Relaxed structures from a DFT study of SH on P's site in free-standing monolayer phosphorene

They can include metastable forms and reference structures, such as a clean host or a free molecule. Learned potentials proposed many of the starting structures, and made any amorphous part.

A slab (HP143S, charge +2), relaxed in r2SCAN+rVV10:
145
Lattice="19.7268 0 0 0 27.5215 0 0 0 18" pbc="T T F"
P 0.037 27.068 7.438
P 1.633 2.722 7.483
P 4.936 2.684 7.526
P 8.221 2.678 7.545
P 11.508 2.679 7.55
P 14.795 2.691 7.541
P 18.095 2.734 7.483
P 0.005 4.212 7.473
P 3.301 4.164 7.508
P 6.582 4.157 7.524
P 9.865 4.153 7.536
P 13.146 4.159 7.53
P 16.426 4.174 7.509
P 1.649 7.317 7.537
P 4.932 7.296 7.546
P 18.081 7.318 7.54
P 18.072 25.683 7.489
P 3.294 27.094 7.523
P 16.417 27.135 7.53
P 8.222 7.286 7.554
P 11.507 7.287 7.557
P 14.797 7.298 7.553
P 0.002 8.785 7.554
P 3.298 8.781 7.557
P 6.581 8.761 7.567
P 9.864 8.76 7.572
P 13.147 8.763 7.571
P 16.431 8.781 7.56
P 1.648 11.902 7.632
P 4.937 11.9 7.633
P 8.221 11.897 7.636
P 11.505 11.896 7.637
P 14.791 11.898 7.636
P 18.082 11.901 7.633
P 0.002 22.464 7.641
P 16.438 22.473 7.634
P 1.654 25.608 7.566
P 4.942 25.621 7.582
P 8.221 25.629 7.601
P 11.505 25.631 7.598
P 14.789 25.636 7.566
P 6.579 27.104 7.573
P 9.862 27.106 7.579
P 13.144 27.111 7.572
P 0.001 13.368 7.663
P 3.294 13.369 7.663
P 6.581 13.369 7.665
P 9.864 13.367 7.667
P 13.147 13.367 7.667
P 16.435 13.367 7.665
P 1.651 16.467 7.699
P 4.939 16.475 7.704
P 8.222 16.482 7.707
P 11.503 16.478 7.707
P 14.787 16.467 7.703
P 18.082 16.464 7.698
P 0.002 17.928 7.714
P 3.292 17.938 7.713
P 6.578 17.95 7.713
P 13.149 17.942 7.714
P 16.436 17.929 7.714
P 9.864 17.952 7.715
P 1.664 21.02 7.655
P 14.775 21.027 7.664
P 18.08 21.001 7.66
P 4.939 21.052 7.677
P 8.22 21.056 7.682
P 11.503 21.055 7.682
P 3.289 22.514 7.66
P 6.578 22.528 7.661
P 9.862 22.529 7.662
P 13.149 22.522 7.656
S 19.723 0.543 9.51
P 18.091 24.628 9.462
P 3.275 0.413 9.609
P 16.46 0.442 9.615
P 4.921 1.892 9.633
P 1.68 1.956 9.597
P 18.064 1.974 9.597
P 0.003 5.013 9.576
P 3.281 4.989 9.604
P 6.573 4.974 9.618
P 9.864 4.972 9.629
P 13.155 4.979 9.623
P 16.45 4.995 9.605
P 4.932 6.448 9.628
P 8.219 6.443 9.638
P 11.507 6.445 9.641
P 1.65 6.47 9.617
P 14.796 6.453 9.636
P 18.084 6.471 9.62
P 6.569 0.414 9.663
P 9.862 0.416 9.668
P 13.158 0.416 9.666
P 8.215 1.89 9.651
P 11.51 1.89 9.656
P 14.799 1.903 9.651
P 0.002 9.565 9.66
P 3.291 9.562 9.663
P 6.576 9.554 9.672
P 9.863 9.552 9.676
P 13.151 9.555 9.675
P 16.439 9.563 9.666
P 1.648 11.031 9.7
P 4.937 11.028 9.703
P 8.22 11.023 9.706
P 11.506 11.023 9.708
P 14.792 11.029 9.706
P 18.083 11.031 9.701
P 0.074 23.292 9.748
P 16.362 23.311 9.737
P 3.298 23.375 9.739
P 6.576 23.383 9.741
P 9.862 23.38 9.743
P 13.149 23.385 9.736
P 1.65 24.843 9.688
P 4.933 24.859 9.701
P 8.22 24.856 9.713
P 11.504 24.858 9.711
P 14.786 24.87 9.683
P 0.002 14.155 9.766
P 3.293 14.157 9.767
P 6.579 14.16 9.769
P 9.862 14.16 9.771
P 13.147 14.157 9.771
P 16.437 14.155 9.768
P 1.647 15.626 9.781
P 4.935 15.631 9.786
P 8.221 15.635 9.789
P 11.506 15.632 9.789
P 14.792 15.627 9.785
P 18.083 15.624 9.78
P 0.005 18.759 9.801
P 3.296 18.772 9.801
P 6.578 18.783 9.801
P 9.862 18.785 9.803
P 13.145 18.776 9.802
P 16.432 18.759 9.801
P 1.645 20.233 9.761
P 14.796 20.239 9.769
P 18.082 20.22 9.766
P 4.932 20.253 9.781
P 8.219 20.26 9.785
P 11.507 20.257 9.785
H 18.091 25.515 10.562

A slab (HP143S, charge +2, net moment 2 μB), relaxed in r2SCAN+rVV10:
145
Lattice="19.7268 0 0 0 27.5215 0 0 0 18" pbc="T T F"
P 0.033 26.978 7.352
P 18.061 25.646 7.524
P 1.665 21.043 7.649
P 1.675 25.58 7.604
P 1.645 11.863 7.735
P 4.934 11.865 7.737
P 8.22 11.866 7.738
P 11.507 11.864 7.738
P 14.794 11.863 7.736
P 18.083 11.862 7.735
P 0.001 13.333 7.713
P 3.289 13.333 7.714
P 6.577 13.332 7.715
P 9.864 13.331 7.715
P 13.15 13.332 7.715
P 16.438 13.332 7.714
P 1.648 16.455 7.676
P 4.936 16.465 7.683
P 8.22 16.473 7.686
P 11.503 16.468 7.686
P 14.789 16.456 7.68
P 18.081 16.452 7.673
P 0 17.921 7.671
P 3.289 17.93 7.673
P 6.575 17.938 7.68
P 9.864 17.939 7.681
P 13.15 17.932 7.68
P 16.436 17.922 7.675
P 14.775 21.047 7.677
P 18.073 21.023 7.653
P 4.936 21.071 7.686
P 8.218 21.081 7.69
P 11.505 21.079 7.691
P -0.001 22.487 7.652
P 3.292 22.536 7.684
P 6.573 22.547 7.698
P 9.862 22.548 7.704
P 13.152 22.544 7.697
P 16.432 22.499 7.668
P 4.923 25.697 7.739
P 14.807 25.704 7.723
P 3.248 27.137 7.739
P 16.468 27.166 7.741
P 1.646 7.284 7.821
P 4.932 7.275 7.821
P 8.22 7.267 7.826
P 11.51 7.267 7.826
P 14.797 7.276 7.821
P 18.084 7.285 7.821
P 3.293 8.748 7.793
P 6.58 8.735 7.796
P 9.865 8.73 7.799
P 13.149 8.739 7.794
P 16.437 8.75 7.792
P 0.002 8.753 7.793
P 8.218 25.68 7.754
P 11.508 25.679 7.751
P 9.863 27.146 7.8
P 6.575 27.152 7.794
P 13.149 27.157 7.789
P 1.621 2.712 7.889
P 4.921 2.697 7.856
P 8.217 2.696 7.867
P 11.514 2.695 7.868
P 14.81 2.7 7.863
P 18.108 2.721 7.886
P 0.005 4.21 7.856
P 3.282 4.164 7.866
P 6.571 4.158 7.866
P 9.866 4.157 7.868
P 13.159 4.161 7.867
P 16.447 4.172 7.864
P 18.101 24.625 9.513
P 1.642 20.222 9.744
P 18.083 20.21 9.747
P 1.634 24.83 9.73
P 1.646 11.078 9.842
P 4.934 11.074 9.843
P 8.221 11.069 9.843
P 11.507 11.071 9.842
P 14.794 11.076 9.842
P 18.083 11.079 9.841
P 0.001 14.182 9.793
P 3.289 14.184 9.794
P 6.577 14.189 9.795
P 9.863 14.188 9.795
P 13.149 14.184 9.795
P 16.439 14.181 9.794
P 14.795 15.65 9.778
P 18.083 15.65 9.772
P 1.644 15.651 9.774
P 4.931 15.652 9.78
P 8.22 15.653 9.782
P 11.507 15.652 9.782
P 0.004 18.748 9.76
P 16.436 18.746 9.765
P 3.29 18.76 9.764
P 6.576 18.768 9.771
P 9.862 18.773 9.772
P 13.145 18.758 9.773
P 4.93 20.233 9.773
P 8.217 20.236 9.776
P 11.509 20.235 9.777
P 14.795 20.219 9.765
P 0.072 23.267 9.774
P 9.861 23.346 9.807
P 16.378 23.291 9.791
P 3.279 23.353 9.785
P 6.564 23.352 9.8
P 13.156 23.353 9.799
P 4.922 24.824 9.813
P 8.215 24.812 9.83
P 11.506 24.817 9.828
P 14.792 24.837 9.799
P 3.228 0.382 9.875
P 6.564 0.376 9.912
P 9.864 0.386 9.918
P 13.164 0.374 9.91
P 16.509 0.403 9.873
P 4.901 1.83 9.932
P 14.822 1.837 9.942
P 0.002 5.043 9.944
P 6.57 5.005 9.949
P 16.442 5.028 9.948
P 1.653 6.503 9.929
P 4.935 6.483 9.925
P 8.219 6.467 9.93
P 11.51 6.47 9.93
P 14.794 6.489 9.926
P 18.079 6.505 9.93
P 0.001 9.611 9.87
P 3.289 9.609 9.87
P 6.576 9.606 9.87
P 9.865 9.605 9.872
P 13.152 9.606 9.87
P 16.439 9.609 9.868
S 19.723 0.645 10.048
P 8.211 1.852 9.951
P 11.517 1.852 9.952
P 1.687 1.982 10.017
P 18.051 2.001 10.016
P 3.287 5.023 9.951
P 9.866 5.003 9.952
P 13.16 5.007 9.951
H 18.142 25.469 10.648

A slab (HP143S), relaxed in r2SCAN+rVV10:
145
Lattice="19.7268 0 0 0 27.5215 0 0 0 18" pbc="T T F"
P 0 26.805 7.347
P 1.741 25.507 7.796
P 17.986 25.507 7.795
P 0.001 22.483 7.925
P 1.647 16.453 8.031
P 4.936 16.455 8.037
P 8.222 16.458 8.041
P 11.506 16.458 8.041
P 14.792 16.455 8.037
P 18.081 16.453 8.031
P 0.001 17.92 8.011
P 3.291 17.923 8.017
P 6.578 17.927 8.028
P 9.864 17.93 8.028
P 13.15 17.927 8.028
P 16.436 17.923 8.017
P 1.66 21.027 7.961
P 4.942 21.041 7.999
P 14.786 21.041 8
P 18.068 21.027 7.961
P 8.22 21.058 8.006
P 11.507 21.058 8.006
P 3.299 22.504 7.963
P 6.574 22.525 7.99
P 9.864 22.528 8.002
P 13.154 22.525 7.991
P 16.429 22.504 7.963
P 4.925 25.714 8
P 8.219 25.677 8.023
P 11.509 25.677 8.023
P 14.802 25.714 8
P 3.231 27.134 7.989
P 16.497 27.134 7.989
P 4.92 2.691 8.14
P 8.215 2.701 8.139
P 11.513 2.701 8.139
P 14.808 2.691 8.14
P 6.564 4.163 8.146
P 9.864 4.167 8.145
P 13.164 4.163 8.146
P 1.644 7.285 8.138
P 4.932 7.282 8.121
P 8.219 7.274 8.124
P 11.509 7.274 8.124
P 14.796 7.282 8.121
P 18.084 7.285 8.138
P 6.579 8.748 8.108
P 9.864 8.741 8.111
P 13.149 8.748 8.108
P 0.001 8.754 8.12
P 3.288 8.753 8.114
P 16.439 8.753 8.114
P 1.645 11.868 8.082
P 4.933 11.868 8.081
P 8.221 11.867 8.08
P 11.507 11.867 8.08
P 14.794 11.868 8.081
P 18.083 11.868 8.082
P 0.001 13.337 8.066
P 3.289 13.337 8.066
P 6.578 13.337 8.067
P 9.864 13.337 8.067
P 13.15 13.337 8.067
P 16.439 13.337 8.066
P 9.864 27.145 8.067
P 6.583 27.16 8.062
P 13.144 27.16 8.062
P 1.601 2.699 8.219
P 18.127 2.699 8.218
P 3.27 4.147 8.169
P 16.458 4.148 8.169
P 0.001 4.21 8.173
H 0 0.038 8.553
P 1.608 24.84 9.93
P 18.12 24.84 9.929
P 0 23.341 9.991
P 3.263 23.373 10.038
P 16.465 23.373 10.038
P 3.21 0.379 10.139
P 16.518 0.379 10.139
P 0.001 14.184 10.146
P 3.288 14.183 10.147
P 6.577 14.181 10.148
P 9.864 14.18 10.149
P 13.151 14.181 10.148
P 16.44 14.183 10.147
P 1.645 15.653 10.13
P 4.933 15.651 10.134
P 8.221 15.651 10.136
P 11.507 15.651 10.136
P 14.795 15.651 10.134
P 18.083 15.653 10.13
P 0.001 18.771 10.088
P 3.285 18.771 10.097
P 6.578 18.767 10.11
P 9.864 18.774 10.109
P 13.15 18.767 10.11
P 16.442 18.771 10.097
P 1.643 20.242 10.065
P 4.933 20.237 10.094
P 8.218 20.241 10.099
P 11.51 20.242 10.099
P 14.795 20.237 10.094
P 18.085 20.242 10.066
P 6.558 23.361 10.074
P 9.864 23.351 10.09
P 13.17 23.361 10.074
P 4.914 24.832 10.066
P 8.214 24.818 10.096
P 11.514 24.818 10.096
P 14.814 24.832 10.066
P 6.571 0.368 10.178
P 9.864 0.389 10.182
P 13.157 0.368 10.178
P 4.899 1.81 10.205
P 14.828 1.81 10.204
P 8.211 1.856 10.219
P 11.517 1.856 10.219
P 3.293 5.014 10.25
P 6.57 4.996 10.231
P 9.864 4.994 10.23
P 13.158 4.996 10.231
P 1.657 6.494 10.242
P 4.936 6.478 10.216
P 8.218 6.463 10.22
P 11.51 6.463 10.22
P 14.792 6.478 10.216
P 18.071 6.494 10.242
P 0.001 9.601 10.2
P 3.291 9.598 10.195
P 6.577 9.592 10.189
P 9.864 9.589 10.191
P 13.151 9.592 10.189
P 16.437 9.598 10.195
P 1.646 11.068 10.181
P 4.936 11.065 10.178
P 8.221 11.06 10.176
P 11.507 11.06 10.176
P 14.792 11.065 10.178
P 18.081 11.068 10.181
P 0 5.037 10.256
P 16.435 5.014 10.25
P 1.726 2.03 10.362
P 18.002 2.03 10.361
S 0 0.766 10.653

A slab (HP143S), relaxed in r2SCAN+rVV10:
145
Lattice="19.7268 0 0 0 27.5215 0 0 0 18" pbc="T T F"
P 16.426 17.924 7.348
P 1.653 11.863 7.419
P 4.943 11.868 7.405
P 8.239 11.873 7.402
P 11.525 11.869 7.409
P 14.808 11.865 7.419
P 18.093 11.862 7.425
P 0.007 13.333 7.391
P 3.294 13.336 7.384
P 6.587 13.338 7.38
P 9.882 13.343 7.381
P 13.166 13.338 7.387
P 16.45 13.334 7.392
P 1.637 16.459 7.36
P 4.92 16.46 7.361
P 8.202 16.459 7.358
P 11.487 16.454 7.355
P 14.781 16.454 7.353
P 18.075 16.456 7.354
P 3.277 17.932 7.364
P 6.56 17.933 7.364
P 9.844 17.928 7.357
P 13.132 17.922 7.353
P 19.717 17.928 7.356
P 11.45 21.036 7.377
P 14.74 21.001 7.357
P 18.061 21.034 7.367
P 1.636 21.064 7.397
P 4.895 21.084 7.418
P 8.163 21.075 7.403
P 9.82 22.525 7.416
P 13.105 22.489 7.379
P 16.384 22.471 7.374
P 19.703 22.516 7.417
P 17.986 25.461 7.365
P 14.724 25.586 7.422
P 16.398 27.014 7.42
P 4.985 7.322 7.509
P 8.261 7.302 7.504
P 11.55 7.275 7.528
P 0.019 8.74 7.519
P 13.201 8.732 7.501
P 16.475 8.728 7.522
P 3.305 8.757 7.494
P 6.631 8.794 7.452
P 9.916 8.756 7.478
P 3.258 22.559 7.463
P 6.529 22.559 7.451
P 11.447 25.631 7.459
P 8.155 25.66 7.517
P 19.593 26.985 7.471
P 9.818 27.115 7.519
P 13.108 27.084 7.471
P 8.244 2.727 7.625
P 11.541 2.719 7.553
P 14.844 2.704 7.567
P 6.599 4.19 7.646
P 9.894 4.189 7.577
P 13.199 4.18 7.572
P 1.668 7.276 7.574
P 14.838 7.256 7.558
P 18.116 7.259 7.6
P 1.648 25.693 7.599
P 6.545 27.169 7.627
P 4.972 2.715 7.743
P 18.169 2.667 7.698
P 16.523 4.133 7.666
P 3.339 4.194 7.719
P 4.823 25.793 7.665
P 0.066 4.154 7.818
P 3.184 27.271 7.823
P 1.716 2.733 8.086
P 13.118 18.724 9.448
P 16.415 18.732 9.441
P 19.705 18.737 9.45
P 14.761 20.191 9.447
S 19.542 0.128 9.494
P 16.372 0.262 9.543
P 6.611 9.638 9.532
P 9.892 9.628 9.547
P 1.668 11.099 9.53
P 4.96 11.099 9.512
P 8.253 11.104 9.509
P 11.535 11.093 9.516
P 14.814 11.095 9.528
P 18.1 11.097 9.536
P 0 14.185 9.468
P 3.288 14.18 9.465
P 6.576 14.178 9.462
P 9.864 14.181 9.463
P 13.151 14.187 9.466
P 16.439 14.187 9.469
P 1.644 15.65 9.454
P 4.931 15.647 9.453
P 8.217 15.647 9.451
P 11.504 15.652 9.451
P 14.793 15.655 9.45
P 18.082 15.654 9.451
P 3.266 18.738 9.461
P 6.55 18.739 9.46
P 9.831 18.737 9.451
P 1.621 20.205 9.471
P 4.907 20.207 9.486
P 8.189 20.209 9.476
P 11.477 20.199 9.46
P 18.057 20.202 9.451
P 16.368 23.239 9.476
P 9.825 23.302 9.522
P 13.1 23.276 9.483
P 19.667 23.266 9.525
P 14.747 24.731 9.502
P 18.002 24.707 9.474
P 11.474 24.761 9.53
P 13.138 0.345 9.577
P 9.896 0.387 9.624
P 11.538 1.844 9.622
P 14.799 1.781 9.608
P 8.283 6.541 9.62
P 11.555 6.494 9.634
P 5.025 6.63 9.632
P 0.022 9.633 9.577
P 3.316 9.633 9.56
P 13.177 9.622 9.564
P 16.458 9.628 9.579
P 3.244 23.313 9.582
P 6.534 23.325 9.564
P 1.57 24.754 9.631
P 8.19 24.78 9.582
P 6.668 0.396 9.727
P 18.064 1.642 9.696
P 8.29 1.879 9.706
P 9.901 5.043 9.653
P 13.183 5.004 9.661
P 16.479 5.015 9.738
P 6.622 5.103 9.699
P 3.395 5.174 9.738
P 14.825 6.475 9.667
P 18.085 6.538 9.73
P 1.695 6.575 9.703
P 4.885 24.791 9.674
P 5.069 1.882 9.841
P 0.035 5.102 9.832
P 3.328 0.539 9.982
P 2.146 2.396 10.257
H 0.905 1.844 10.652

A slab (HP143S), relaxed in r2SCAN+rVV10:
145
Lattice="19.7268 0 0 0 27.5215 0 0 0 18" pbc="T T F"
P 1.662 11.871 7.635
P 4.963 11.877 7.629
P 8.259 11.873 7.646
P 0.011 13.337 7.619
P 3.308 13.341 7.609
P 6.61 13.344 7.615
P 9.902 13.339 7.63
P 13.176 13.333 7.639
P 16.452 13.332 7.636
P 1.63 16.461 7.61
P 4.921 16.458 7.609
P 8.208 16.457 7.613
P 11.49 16.46 7.618
P 14.777 16.461 7.619
P 18.067 16.462 7.616
P 3.275 17.93 7.627
P 6.563 17.929 7.629
P 9.845 17.933 7.629
P 13.13 17.932 7.634
P 16.42 17.932 7.634
P 19.711 17.932 7.632
P 1.763 2.974 7.731
P 0.01 4.307 7.728
P 3.444 4.408 7.704
P 1.705 7.338 7.742
P 5.028 7.365 7.696
P 0.011 8.755 7.721
P 3.352 8.814 7.669
P 6.687 8.818 7.689
P 11.54 11.859 7.662
P 14.814 11.858 7.675
P 18.097 11.863 7.66
P 14.725 21.036 7.715
P 18.028 21.046 7.718
P 1.607 21.053 7.712
P 4.891 21.059 7.713
P 8.157 21.075 7.719
P 11.441 21.063 7.719
P 4.963 2.805 7.798
P 6.657 4.215 7.834
P 11.58 7.235 7.841
P 8.295 7.3 7.759
P 18.103 7.27 7.836
P 9.962 8.734 7.75
P 13.23 8.686 7.796
P 16.46 8.727 7.78
P 3.247 22.526 7.787
P 6.515 22.547 7.771
P 9.801 22.539 7.776
P 13.091 22.523 7.776
P 16.368 22.504 7.789
P 19.677 22.513 7.79
P 8.264 2.713 7.907
P 9.95 4.145 7.921
P 14.866 7.211 7.873
P 1.572 25.569 7.934
P 11.429 25.639 7.924
P 4.803 25.706 7.927
P 8.126 25.662 7.886
P 3.121 27.142 7.937
P 6.478 27.139 7.904
P 9.786 27.116 7.94
P 11.57 2.649 8.026
P 17.944 25.555 7.971
P 14.732 25.654 8.007
P 13.072 27.101 8.049
P 13.284 4.058 8.055
P 14.88 2.531 8.249
P 18.405 2.623 8.249
P 19.622 26.973 8.157
P 16.381 27.103 8.209
P 16.599 3.919 8.261
P 1.684 11.099 9.741
P 4.979 11.108 9.736
P 0.004 14.171 9.702
P 3.293 14.167 9.695
P 6.584 14.168 9.701
P 9.873 14.173 9.713
P 13.155 14.178 9.719
P 16.442 14.176 9.715
P 1.648 15.635 9.697
P 4.936 15.633 9.697
P 8.224 15.637 9.702
P 11.509 15.645 9.71
P 14.797 15.644 9.71
P 18.086 15.64 9.704
P 3.262 18.703 9.734
P 6.546 18.702 9.736
P 9.822 18.711 9.736
P 13.106 18.7 9.742
P 16.402 18.702 9.742
P 19.698 18.702 9.739
P 0.119 5.14 9.813
P 3.409 5.164 9.82
P 5.033 6.632 9.81
P 0.041 9.633 9.785
P 3.338 9.64 9.753
P 6.632 9.646 9.771
P 9.911 9.628 9.81
P 13.197 9.62 9.842
P 16.474 9.635 9.832
P 8.276 11.109 9.757
P 11.555 11.09 9.774
P 14.828 11.099 9.79
P 18.12 11.098 9.77
P 1.615 20.168 9.773
P 4.903 20.17 9.774
P 8.178 20.178 9.778
P 11.464 20.174 9.78
P 14.749 20.163 9.78
P 18.047 20.165 9.779
P 4.843 1.981 9.904
P 1.816 2.459 9.886
P 6.621 5.106 9.898
P 8.285 6.542 9.876
P 1.75 6.612 9.852
P 3.257 23.238 9.916
P 13.053 23.233 9.908
P 16.341 23.175 9.926
P 19.679 23.192 9.92
P 6.498 23.306 9.89
P 9.769 23.277 9.897
P 8.14 24.768 9.945
P 9.738 0.399 10.04
P 6.455 0.479 9.97
P 3.079 0.627 9.971
P 8.138 1.911 10
P 9.904 5.046 9.976
P 11.568 6.495 9.962
P 14.87 6.486 10.008
P 18.166 6.553 9.965
P 17.999 24.619 9.997
P 1.592 24.676 9.981
P 11.425 24.723 9.972
P 14.714 24.669 10.024
P 4.848 24.767 9.973
P 11.405 1.838 10.115
P 13.215 5.021 10.079
P 12.972 0.301 10.171
P 16.548 5.049 10.185
S 19.513 27.437 10.236
H 17.173 1.252 10.308
P 14.646 1.702 10.321
P 19.391 2.036 10.288
P 16.238 0.188 10.391

A slab (HP143S, charge +1, net moment 1 μB), relaxed in r2SCAN+rVV10:
145
Lattice="19.7268 0 0 0 27.5215 0 0 0 18" pbc="T T F"
P 0.034 26.981 7.358
P 18.061 25.65 7.526
P 1.666 21.047 7.64
P 18.074 21.027 7.644
P 0 22.49 7.648
P 1.676 25.584 7.607
P 1.647 11.858 7.74
P 4.936 11.858 7.742
P 8.221 11.857 7.743
P 11.506 11.856 7.743
P 14.793 11.857 7.742
P 18.083 11.857 7.74
P 0.002 13.327 7.713
P 3.292 13.328 7.714
P 6.579 13.329 7.714
P 9.864 13.329 7.715
P 13.149 13.327 7.715
P 16.438 13.326 7.714
P 1.65 16.455 7.664
P 4.939 16.463 7.67
P 8.222 16.47 7.675
P 11.503 16.466 7.674
P 14.788 16.456 7.669
P 18.082 16.452 7.663
P 0.001 17.92 7.66
P 3.292 17.93 7.662
P 6.578 17.94 7.669
P 9.864 17.943 7.671
P 13.149 17.933 7.67
P 16.436 17.921 7.665
P 4.939 21.073 7.676
P 8.219 21.081 7.681
P 11.504 21.08 7.683
P 14.775 21.05 7.668
P 3.294 22.539 7.68
P 13.15 22.548 7.695
P 16.432 22.502 7.665
P 6.575 22.554 7.696
P 9.862 22.554 7.702
P 4.927 25.695 7.745
P 14.804 25.705 7.73
P 3.252 27.138 7.747
P 1.647 7.278 7.843
P 4.934 7.267 7.843
P 8.221 7.258 7.848
P 11.509 7.26 7.848
P 14.795 7.27 7.844
P 18.084 7.279 7.844
P 0.003 8.746 7.811
P 3.295 8.742 7.811
P 6.581 8.732 7.813
P 9.864 8.727 7.817
P 13.148 8.734 7.813
P 16.436 8.743 7.811
P 8.219 25.677 7.764
P 11.507 25.677 7.762
P 9.863 27.148 7.811
P 6.578 27.154 7.804
P 13.146 27.158 7.801
P 16.467 27.167 7.752
P 1.622 2.706 7.91
P 4.923 2.693 7.875
P 8.218 2.692 7.884
P 11.513 2.691 7.888
P 14.809 2.697 7.884
P 18.109 2.717 7.907
P 0.006 4.204 7.878
P 3.282 4.16 7.886
P 6.572 4.159 7.884
P 9.865 4.158 7.887
P 13.159 4.158 7.888
P 16.447 4.167 7.885
P 18.103 24.624 9.51
P 0.005 18.748 9.747
P 1.644 20.221 9.731
P 18.084 20.209 9.734
P 1.635 24.829 9.729
P 1.648 11.08 9.848
P 4.937 11.078 9.849
P 8.222 11.073 9.85
P 11.506 11.074 9.85
P 14.793 11.078 9.849
P 18.083 11.08 9.848
P 0.002 14.185 9.787
P 3.291 14.187 9.788
P 6.578 14.189 9.789
P 9.863 14.188 9.791
P 13.148 14.185 9.79
P 16.439 14.184 9.788
P 1.646 15.653 9.762
P 4.934 15.657 9.767
P 8.221 15.659 9.771
P 11.506 15.656 9.771
P 14.794 15.652 9.766
P 18.084 15.651 9.761
P 16.436 18.746 9.754
P 3.292 18.759 9.751
P 6.577 18.765 9.76
P 9.862 18.769 9.761
P 13.145 18.757 9.762
P 4.932 20.233 9.76
P 8.218 20.239 9.765
P 11.508 20.235 9.766
P 14.795 20.218 9.753
P 0.073 23.267 9.771
P 6.565 23.345 9.8
P 9.861 23.338 9.808
P 13.156 23.348 9.799
P 16.38 23.292 9.789
P 3.28 23.351 9.782
P 4.924 24.822 9.815
P 8.215 24.81 9.836
P 11.505 24.813 9.835
P 14.792 24.834 9.801
P 3.231 0.373 9.884
P 6.567 0.369 9.924
P 9.863 0.379 9.931
P 13.161 0.368 9.924
P 16.508 0.396 9.886
P 4.902 1.826 9.948
P 4.936 6.48 9.947
P 14.794 6.485 9.948
P 0.002 9.613 9.882
P 3.292 9.61 9.882
P 6.578 9.605 9.882
P 9.864 9.603 9.885
P 13.151 9.606 9.882
P 16.439 9.611 9.881
P 11.516 1.85 9.97
P 14.821 1.83 9.959
P 8.212 1.851 9.966
P 1.69 1.971 10.034
P 18.051 1.99 10.034
P 0.003 5.038 9.964
P 3.289 5.017 9.969
P 6.572 4.997 9.968
P 9.865 4.995 9.97
P 13.159 5.001 9.97
P 16.442 5.023 9.968
P 1.654 6.498 9.95
P 8.22 6.466 9.952
P 11.509 6.468 9.952
P 18.079 6.5 9.951
S 19.723 0.632 10.06
H 18.143 25.473 10.642

A slab (HP143S, charge +1, net moment 1 μB), relaxed in r2SCAN+rVV10:
145
Lattice="19.7268 0 0 0 27.5215 0 0 0 18" pbc="T T F"
P 18.012 25.605 7.482
P 4.961 7.297 7.648
P 8.245 7.291 7.639
P 11.532 7.279 7.65
P 0.013 8.746 7.645
P 13.179 8.742 7.637
P 16.458 8.745 7.644
P 3.304 8.756 7.633
P 6.606 8.771 7.619
P 9.892 8.756 7.628
P 1.65 11.872 7.611
P 4.939 11.874 7.608
P 8.227 11.877 7.607
P 11.513 11.876 7.607
P 14.798 11.874 7.611
P 18.088 11.871 7.613
P 0.004 13.341 7.609
P 3.292 13.343 7.607
P 6.581 13.347 7.605
P 9.869 13.348 7.604
P 13.155 13.346 7.605
P 16.443 13.342 7.609
P 1.64 16.46 7.606
P 4.924 16.467 7.611
P 8.204 16.471 7.61
P 11.487 16.465 7.606
P 14.778 16.458 7.602
P 18.074 16.456 7.6
P 3.279 17.935 7.622
P 6.562 17.943 7.621
P 9.847 17.941 7.618
P 13.134 17.93 7.616
P 16.427 17.922 7.614
P 19.719 17.925 7.619
P 1.649 21.042 7.623
P 11.464 21.045 7.627
P 14.741 21.005 7.602
P 18.064 21.01 7.612
P 4.907 21.076 7.648
P 8.179 21.067 7.639
P 9.829 22.528 7.644
P 13.115 22.504 7.623
P 16.397 22.458 7.608
P 19.711 22.484 7.627
P 11.461 25.621 7.642
P 14.741 25.61 7.61
P 13.107 27.091 7.642
P 16.377 27.087 7.617
P 4.964 2.72 7.723
P 8.242 2.711 7.688
P 11.53 2.701 7.668
P 14.818 2.687 7.689
P 16.492 4.12 7.737
P 3.338 4.209 7.67
P 6.605 4.186 7.688
P 9.89 4.176 7.667
P 13.18 4.168 7.67
P 1.662 7.281 7.667
P 14.822 7.27 7.663
P 18.099 7.274 7.68
P 3.265 22.547 7.667
P 6.544 22.55 7.66
P 8.176 25.64 7.671
P 1.632 25.69 7.713
P 4.869 25.714 7.732
P 6.554 27.139 7.704
P 9.83 27.104 7.66
P 19.65 27.077 7.71
P 18.147 2.666 7.758
P 0.036 4.164 7.759
P 3.238 27.209 7.784
P 1.704 2.73 7.894
P 18.031 24.57 9.441
S 19.555 0.235 9.747
P 13.126 0.371 9.744
P 16.392 0.357 9.726
P 8.256 6.495 9.741
P 11.535 6.475 9.747
P 0.013 9.596 9.722
P 3.303 9.596 9.714
P 6.595 9.597 9.706
P 9.879 9.595 9.711
P 13.165 9.593 9.716
P 16.449 9.597 9.721
P 1.657 11.064 9.706
P 4.947 11.064 9.702
P 8.237 11.067 9.701
P 11.522 11.063 9.701
P 14.805 11.065 9.705
P 18.093 11.064 9.708
P -0.002 14.165 9.697
P 3.287 14.165 9.697
P 6.574 14.167 9.696
P 9.859 14.169 9.695
P 13.145 14.169 9.695
P 16.435 14.166 9.696
P 1.642 15.633 9.694
P 4.929 15.636 9.698
P 8.215 15.639 9.697
P 11.501 15.639 9.695
P 14.79 15.635 9.691
P 18.08 15.633 9.689
P 3.276 18.746 9.718
P 13.12 18.736 9.712
P 16.416 18.729 9.708
P 19.714 18.733 9.713
P 6.556 18.754 9.718
P 9.837 18.752 9.713
P 1.626 20.208 9.708
P 4.912 20.224 9.73
P 8.196 20.227 9.724
P 11.484 20.217 9.716
P 14.77 20.198 9.696
P 18.063 20.193 9.7
P 16.317 23.242 9.727
P 0.036 23.265 9.749
P 9.828 23.331 9.742
P 13.106 23.318 9.722
P 11.473 24.8 9.735
P 14.741 24.799 9.708
P 6.611 0.428 9.794
P 9.868 0.403 9.755
P 14.771 1.833 9.761
P 18.068 1.778 9.83
P 4.99 1.912 9.831
P 8.252 1.892 9.779
P 11.512 1.863 9.754
P 0.021 5.04 9.816
P 3.341 5.048 9.755
P 6.607 5.036 9.768
P 9.888 5.012 9.752
P 13.173 4.997 9.758
P 16.467 5.003 9.807
P 1.68 6.501 9.77
P 4.976 6.524 9.751
P 14.816 6.465 9.763
P 18.093 6.497 9.788
P 3.267 23.349 9.774
P 6.543 23.353 9.761
P 1.618 24.822 9.781
P 4.903 24.835 9.803
P 8.194 24.816 9.76
P 3.295 0.523 9.891
P 1.887 2.215 10.027
H 18.023 25.486 10.518
